Relaxed structures: amorphous Zn46In26Zr15Ga13 oxide

A learned potential made each cell by melting and quenching, and DFT then relaxed it at 0 K.

A cell of the glass, with its volume free (Ga5In11O58Zn20Zr7), relaxed in r2SCAN+rVV10:
101
Lattice="10.8674 0 0 0 10.8674 0 0 0 10.8674" pbc="T T T"
Zn 2.722 7.342 0.046
Zn 0.135 4.585 0.273
O 1.075 6.384 0.426
In 2.038 1.92 0.572
In 7.14 10.505 0.635
O 4.034 6.158 0.88
Zr 4.11 9.98 0.914
Ga 9.917 1.046 0.973
O 9.064 6.954 0.98
O 2.221 9.008 1.064
O 5.779 8.505 1.427
O 4.219 3.594 1.496
O 1.353 3.68 1.49
O 0.69 0.375 1.637
Zn 0.047 7.123 1.81
O 3.288 0.82 1.907
Zn 2.816 4.883 2.023
O 8.667 10.832 2.088
O 5.731 0.154 2.185
O 9.72 2.406 2.253
Zn 7.72 6.954 2.275
In 4.826 2.091 2.724
O 6.294 5.839 2.849
Zr 4.701 7.141 2.787
O 6.879 2.655 2.942
O 3.818 9.16 2.995
In 1.775 10.008 3.026
O 0.058 5.527 3.142
O 0.26 8.461 3.199
Zr 0.251 3.514 3.304
Zn 9.547 9.609 3.28
O 3.273 5.965 3.535
Zr 8.427 1.618 3.806
O 8.461 8.012 3.762
Zr 5.679 9.971 3.943
O 1.627 2.609 4.324
In 6.622 4.263 4.334
O 5.708 8.043 4.38
O 4.613 3.208 4.548
In 10.07 6.841 4.473
O 7.28 0.022 4.666
O 9.839 0.167 4.734
O 9.809 2.861 4.72
O 8.46 5.474 5.041
O 1.725 10.59 5.028
O 4.487 0.149 5.143
Zn 3.813 4.965 5.113
Zn 7.123 7.068 5.253
O 7.509 2.711 5.567
In 0.546 1.443 5.739
O 5.678 5.536 5.767
Ga 3.161 9.979 5.948
Zn 8.673 9.951 5.858
Zn 4.214 1.968 5.974
O 3.222 8.162 6.237
O 0.062 7.035 6.326
O 2.431 5.248 6.381
In 9.041 3.913 6.492
O 8.092 8.212 6.553
Ga 1.875 6.969 6.676
Zn 7.204 1.485 7.002
O 0.124 3.208 7.05
O 2.8 1.965 7.416
Zn 9.244 6.914 7.378
O 0.216 0.253 7.496
O 5.439 1.819 7.516
O 7.971 10.682 7.596
O 8.062 5.312 7.849
In 5.968 5.722 7.825
O 3.585 10.281 7.787
In 2.393 3.942 7.996
O 5.562 7.802 8.041
Zn 7.071 9.025 8.089
Zn 1.871 0.358 8.333
O 8.601 2.444 8.287
Ga 3.798 8.44 8.258
O 2.151 7.457 8.507
O 4.214 4.969 8.692
In 9.535 0.459 8.846
Zn 10.53 3.152 8.937
Zr 4.452 1.395 9.136
O 9.718 7.063 9.206
O 0.924 4.624 9.285
Zn 0.662 6.561 9.335
Ga 7.88 2.847 9.995
O 3.339 2.918 9.969
Zn 8.397 5.793 10.004
O 2.661 0.279 10.136
O 6.063 2.937 10.073
O 6.424 5.832 10.133
O 4.089 8.543 10.14
O 7.407 8.974 10.054
O 0.116 1.793 10.303
O 10.165 9.988 10.328
O 5.359 0.145 10.419
Zn 5.887 7.696 10.421
O 9.178 4.091 10.503
Zn 9.21 8.375 10.542
O 8.354 1.16 10.645
Zr 4.809 4.474 10.608
Zn 1.078 10.053 10.85

A cell of the glass, with its volume free (Ga6In12O59Zn20Zr6), relaxed in r2SCAN+rVV10:
103
Lattice="10.9699 0 0 0 10.9699 0 0 0 10.9699" pbc="T T T"
Zn 1.404 4.548 0.071
Zn 4.245 10.928 0.061
Zr 1.018 0.859 0.165
In 1.974 8.328 0.291
Zn 9.156 4.848 0.36
In 6.529 2.347 0.6
O 10.88 8.659 0.642
O 8.156 6.541 0.662
O 2.442 10.317 0.66
Zn 8.908 0.541 0.778
O 3.276 4.56 0.758
O 4.339 7.847 0.778
O 10.901 5.403 0.901
O 8.324 3.316 1.028
Zn 3.61 2.71 1.292
O 8.662 9.557 1.372
O 10.712 0.508 1.802
O 2.151 1.667 1.91
In 3.94 6.114 1.892
O 4.947 10.873 1.856
O 2.042 7.123 1.964
O 7.612 1.066 2.146
O 5.302 2.804 2.243
Zn 5.059 9.008 2.16
Ga 7.368 6.523 2.339
O 5.879 5.425 2.368
Zr 10.548 9.468 2.569
Zn 3.043 0.029 2.754
Zn 8.558 2.838 2.912
In 10.767 5.569 2.931
Zn 7.544 10.023 2.945
O 6.636 8.115 3
Zn 0.576 1.831 3.076
Zn 5.807 1.172 3.282
O 8.699 5.75 3.331
O 1.486 9.863 3.388
O 10.393 3.378 3.554
O 10.884 7.702 3.609
Ga 5.625 4.177 3.762
Zr 2.205 7.927 3.89
O 4.026 9.034 3.942
O 3.73 6.417 3.967
O 9.282 10.05 3.968
O 4.107 0.802 4.348
O 7.056 3.101 4.283
O 3.996 3.724 4.53
O 1.247 5.858 4.471
Zn 5.395 7.443 4.483
O 6.621 10.743 4.605
O 1.016 1.313 4.935
Ga 2.841 5.042 5.168
O 6.267 5.743 5.191
Zn 8.196 6.008 5.18
Zn 1.121 10.347 5.522
In 2.979 2.025 5.569
Ga 0.161 7.024 5.635
Zr 4.887 10.249 5.645
In 10.727 2.98 5.749
In 8.549 10.787 5.711
O 1.525 8.282 5.806
O 8.934 1.795 5.903
Ga 7.711 3.15 6.012
O 1.744 3.71 6.033
O 9.355 7.285 6.133
O 9.063 4.458 6.211
O 5.33 8.387 6.304
O 2.943 10.605 6.436
O 3.555 5.889 6.636
O 10.534 10.294 6.755
In 5.51 6.454 7.124
O 0.479 6.006 7.224
O 5.498 0.436 7.331
O 7.936 9.745 7.35
O 6.599 3.207 7.487
Zn 9.586 8.774 7.54
O 3.491 2.373 7.633
O 0.03 2.493 7.845
In 9.491 5.859 7.886
Zn 1.798 3.295 8.09
O 7.316 6.021 8.082
In 2.291 6.506 8.111
Zn 10.836 0.548 8.187
In 2.847 9.972 8.378
Zr 5.167 2.037 8.622
In 6.674 10.304 8.81
Ga 7.19 4.378 8.853
O 4.584 6.538 9.052
O 9.746 7.631 9.061
O 1.494 0.256 9.221
O 2.073 8.219 9.195
O 2.281 4.765 9.261
O 8.995 4.314 9.368
O 4.636 9.81 9.462
Zn 10.07 2.699 9.602
O 6.784 1.159 9.828
O 5.822 3.818 9.937
Zn 4.151 4.867 9.962
O 9.948 0.763 10.121
Zn 5.335 7.965 10.09
O 7.129 8.74 10.096
O 4.206 1.835 10.484
O 0.778 2.776 10.671
Zr 8.942 8.175 10.82

A cell of the glass, with its volume free (Ga6In10O55Zn19Zr6), relaxed in r2SCAN+rVV10:
96
Lattice="10.5609 0 0 0 10.5609 0 0 0 10.5609" pbc="T T T"
O 5.942 0.816 0.086
O 6.821 8.736 0.234
O 2.665 9.121 0.318
O 8.216 6.057 0.456
Zn 2.158 2.674 0.58
O 6.389 3.804 0.557
Ga 4.742 4.638 0.64
O 0.042 8.428 0.55
Zn 0.6 10.317 0.56
Zn 3.618 7.488 0.68
In 4.01 0.079 0.772
O 9.237 0.99 0.8
O 5.19 6.438 0.839
In 10.036 5.107 0.903
In 8.568 8.066 0.962
Zn 7.342 1.344 1.389
O 1.324 1.13 1.63
O 3.365 3.935 1.654
O 0.574 3.611 1.936
O 2.544 6.737 2.145
Ga 10.118 2.024 2.25
Zn 7.372 4.416 2.152
Zn 0.776 7.912 2.347
Zn 5.959 7.169 2.542
O 4.025 0.959 2.582
O 8.416 2.834 2.68
O 0.007 6.084 2.718
Zr 1.917 4.856 2.921
O 9.042 8.526 2.931
O 4.817 8.713 3.017
O 7.117 0.582 3.142
O 7.429 6.066 3.225
Zn 4.319 2.724 3.322
Zn 2.073 1.106 3.482
O 5.968 3.647 3.451
O 4.76 6.102 3.793
O 1.627 8.727 3.85
Zn 5.346 10.455 3.78
O 10.509 1.159 3.894
Zr 3.374 7.556 3.994
O 2.507 3.155 4.068
Ga 7.217 2.332 4.212
In 9.146 6.814 4.203
In 8.664 10.151 4.268
O 2.2 5.813 4.646
O 2.921 0.217 5.016
O 5.367 1.537 4.995
Zr 6.109 5.186 4.992
O 7.604 3.867 5.383
O 8.303 1.357 5.489
O 9.928 9.035 5.532
O 6.861 9.613 5.543
Zn 10.203 1.85 5.698
Zn 2.832 4.007 5.821
O 10.095 6.015 5.805
Zr 1.556 9.471 5.802
O 7.189 6.718 5.882
O 3.114 7.967 6.001
Ga 4.039 1.104 6.27
O 4.664 4.709 6.295
Zn 1.329 6.558 6.291
O 0.593 0.475 6.712
Zn 6.928 0.749 6.682
Ga 6.875 8.3 6.794
O 2.851 2.385 6.99
Zn 8.254 3.589 7.091
Zn 8.87 6.513 7.181
O 2.069 5.104 7.369
O 10.041 2.72 7.465
O 0.85 8.165 7.598
In 9.723 9.602 7.639
O 2.866 10.2 7.563
O 5.316 0.954 7.669
Zn 3.836 8.608 7.814
O 8.319 8.132 8.026
In 4.125 5.427 8.152
O 5.702 8.618 8.198
Zr 1.845 1.234 8.323
O 8.955 5.037 8.325
O 8.183 0.357 8.377
In 0.444 4.426 8.452
O 7.334 2.862 8.706
O 6.219 5.634 8.77
O 3.417 7.159 9.128
O 0.217 0.156 9.236
In 5.306 2.306 9.244
Zn 6.69 10.041 9.32
Zr 9.306 1.854 9.421
In 1.384 7.715 9.547
O 0.886 2.69 9.603
O 4.058 3.956 9.591
Ga 7.566 4.602 9.677
Zn 6.239 7.253 9.717
O 3.265 1.387 9.893
O 0.833 5.772 10.042
O 9.049 3.562 10.477

A cell of the glass, with its volume free (Ga6In12O59Zn20Zr6), relaxed in r2SCAN+rVV10:
103
Lattice="10.817 0 0 0 10.817 0 0 0 10.817" pbc="T T T"
O 0.66 3.77 0.06
Zn 5.148 4.368 0.204
In 6.933 1.294 0.365
O 8.931 4.628 0.421
O 1.392 0.891 0.459
Zn 2.92 7.829 0.565
In 6.882 8.188 0.716
In 9.528 10.035 0.737
Zn 10.684 5.523 0.878
O 1.729 6.127 0.886
In 2.229 2.709 1.037
O 9.225 1.333 1.1
O 6.52 3.303 1.218
Zn 4.54 10.774 1.668
O 0.347 9.246 1.785
O 4.191 4.375 1.94
O 3.913 7.064 2.019
Ga 1.48 10.687 1.978
O 8.4 8.916 2.116
O 6.915 6.471 2.167
In 7.983 4.589 2.279
O 5.662 9.07 2.3
O 6.168 0.967 2.406
Ga 2.76 5.548 2.361
O 3.032 9.84 2.367
O 3.457 1.812 2.565
O 9.79 5.913 2.603
Zr 5.282 2.878 2.848
O 1.681 3.842 2.779
Ga 9.729 1.667 2.86
O 0.738 1.162 3.218
Zn 8.615 7.38 3.307
Zn 0.61 8.037 3.268
O 9.417 3.364 3.424
Zr 5.374 7.19 3.38
In 7.183 10.115 3.366
O 1.752 6.46 3.737
O 6.72 3.944 3.92
O 8.915 0.437 4.003
In 0.233 4.879 3.989
Zn 3.118 9.659 4.277
Zr 2.37 2.427 4.419
O 4.669 5.612 4.455
O 9.979 7.698 4.618
O 7.013 7.94 4.609
O 1.219 9.404 4.709
O 4.512 2.787 4.825
Zn 0.1 0.249 4.975
O 4.218 8.235 5.05
Zn 8.363 3.724 5.248
O 3.277 0.551 5.289
O 2.129 4.176 5.286
O 6.314 10.476 5.266
In 2.914 6.151 5.59
O 9.98 4.7 5.734
O 0.923 1.817 5.843
Zn 8.144 0.45 5.918
Zr 5.556 4.356 5.919
O 7.33 2.288 6.071
Ga 5.555 8.973 6.133
In 5.145 1.154 6.154
Zn 7.851 7.059 6.233
Zr 0.064 8.495 6.22
O 7.251 5.22 6.29
O 9.798 10.254 6.421
O 1.282 6.807 6.686
O 4.404 5.607 7.037
Zn 2.705 10.567 6.978
O 9.484 7.341 7.332
O 6.483 7.995 7.401
Zr 10.578 5.44 7.487
O 4.637 10.142 7.455
Ga 1.093 2.28 7.626
O 5.185 2.658 7.609
O 1.396 9.388 7.635
O 7.574 0.17 7.864
Zn 7.176 2.227 7.993
O 1.221 4.08 8.023
Zn 9.475 0.045 8.291
O 2.459 1.203 8.363
O 9.14 4.615 8.615
In 5.185 6.751 8.62
O 10.522 1.623 8.668
Zn 1.914 7.886 8.742
Zn 6.909 9.481 8.818
Zn 4.074 2.07 9.135
O 0.448 6.544 9.298
Zn 9.811 7.858 9.288
O 3.29 6.679 9.464
Zn 4.32 9.959 9.538
O 10.313 9.703 9.649
Zn 1.328 10.691 9.58
O 7.757 2.449 9.712
O 6.175 5.304 9.728
In 2.042 5.037 9.759
Ga 8.002 5.415 9.828
O 5.539 8.442 9.906
In 9.735 2.889 10.149
O 2.617 9.257 10.14
O 8.226 7.243 10.154
O 3.482 3.522 10.288
O 4.871 0.759 10.551
O 7.567 10.131 10.665

A cell of the glass, with its volume free (Ga5In11O58Zn20Zr7), relaxed in r2SCAN+rVV10:
101
Lattice="10.8966 0 0 0 10.8966 0 0 0 10.8966" pbc="T T T"
Zn 10.695 6.59 0.022
O 6.354 8.449 0.089
In 3.356 0.404 0.287
O 8.96 10.384 0.692
O 0.36 1.602 0.825
O 10.635 4.803 0.816
Zn 7.439 3.901 0.93
O 9.401 7.699 0.988
Ga 4.701 3.283 1.05
O 6.145 10.68 1.271
O 7.008 5.73 1.364
O 4.392 7.21 1.428
In 1.667 4.704 1.514
In 2.278 8.267 1.608
O 0.881 9.957 1.582
O 8.784 2.529 1.739
Ga 5.492 8.873 1.715
Zr 7.904 0.698 1.896
O 6.178 2.619 1.933
O 3.766 9.725 1.857
O 2.846 1.39 2.11
O 3.786 4.402 2.221
Zn 10.064 9.235 2.263
In 8.256 6.874 2.531
Zr 0.627 1.275 2.758
O 1.779 6.529 2.8
O 1.303 3.31 3.097
Zn 3.908 6.177 3.054
O 6.618 8.192 3.05
O 9.665 0.119 3.15
Zn 9.103 3.507 3.402
In 3.702 0.187 3.586
Zn 3.228 3.204 3.626
O 9.362 5.405 3.589
Ga 6.283 2.474 3.787
O 9.792 7.993 3.771
O 7.236 0.836 3.905
Zn 0.206 6.434 3.963
O 1.698 0.227 4.224
O 4.59 2.029 4.356
O 10.335 2.294 4.361
O 7.462 3.558 4.623
O 4.916 9.942 4.697
O 4.199 6.767 4.84
Zn 9.077 0.86 4.915
Zr 5.789 8.114 4.946
In 0.957 3.429 5.332
O 2.949 4.026 5.392
Zn 9.244 8.904 5.41
In 8.808 5.647 5.633
O 7.024 6.686 5.589
Zn 6.304 0.123 5.654
O 0.155 5.345 5.766
O 7.37 9.385 5.861
Ga 1.305 10.82 5.992
Zn 4.351 2.943 6.293
O 10.846 9.647 6.291
Zn 7.413 2.847 6.559
O 0.983 1.703 6.695
O 5.914 1.656 6.746
O 8.723 1.251 6.758
O 9.265 7.443 6.821
Zr 3.924 6.195 6.887
O 2.847 10.602 6.94
O 8.455 4.3 7.099
O 5.107 8.01 7.076
O 5.022 4.621 7.341
In 7.269 7.929 7.562
Zn 10.222 2.1 7.686
Zn 0.647 5.065 7.779
O 2.311 7.728 7.764
In 0.186 8.131 7.802
O 2.513 5.094 7.92
Zn 3.688 9.217 7.961
O 3.678 2.379 8.078
Zn 2.269 1.118 8.196
Zn 8.25 0.452 8.521
Zn 5.251 1.344 8.647
O 10.681 3.643 8.7
In 8.824 5.154 8.905
O 10.584 6.355 8.947
O 7.553 9.527 8.908
Zr 3.882 4.091 9.218
O 4.4 6.372 9.209
O 7.384 6.657 9.284
O 9.907 1.109 9.411
O 10.311 9.139 9.422
Zn 2.462 6.626 9.534
O 4.506 10.34 9.515
O 6.808 1.052 9.709
O 1.831 0.153 9.791
O 8.258 3.684 10.156
Ga 6.266 10.221 10.209
Zn 8.572 8.611 10.372
O 2.506 4.722 10.535
O 4.024 2.282 10.589
O 5.443 4.405 10.623
Zr 0.011 10.648 10.559
In 10.133 2.992 10.679
Zr 5.811 6.456 10.688
O 1.478 7.557 10.82
